Relaxed crystal structures

BeSi(AsO4)2 (P-4), relaxed in r2SCAN:
{"group": "P-4", "cell": {"a": 4.781, "c": 7.221}, "sites": [["Be", "1a", 0, 0, 0], ["Si", "1d", 0.5, 0.5, 0.5], ["As", "2g", 0, 0.5, 0.2319], ["O", "4h", 0.152, 0.239, 0.1231], ["O", "4h", 0.2494, 0.6386, 0.3788]]}

B6As (Cmcm), relaxed in r2SCAN:
{"group": "Cmcm", "cell": {"a": 6.143, "b": 8.699, "c": 9.701}, "sites": [["B", "8f", 0, 0.9684, 0.4116], ["B", "8f", 0, 0.7628, 0.3907], ["B", "8g", 0.1506, 0.0438, 0.25], ["B", "8g", 0.1597, 0.6964, 0.25], ["B", "16h", 0.2244, 0.8709, 0.3391], ["As", "8f", 0, 0.376, 0.4471]]}

B6As (Pmna), relaxed in r2SCAN:
{"group": "Pmna", "cell": {"a": 6.212, "b": 5.271, "c": 8.149}, "sites": [["B", "4h", 0, 0.3362, 0.9769], ["B", "4h", 0, 0.1741, 0.1646], ["B", "8i", 0.1511, 0.8797, 0.1704], ["B", "8i", 0.2218, 0.1502, 0.0381], ["As", "4h", 0, 0.3139, 0.4041]]}
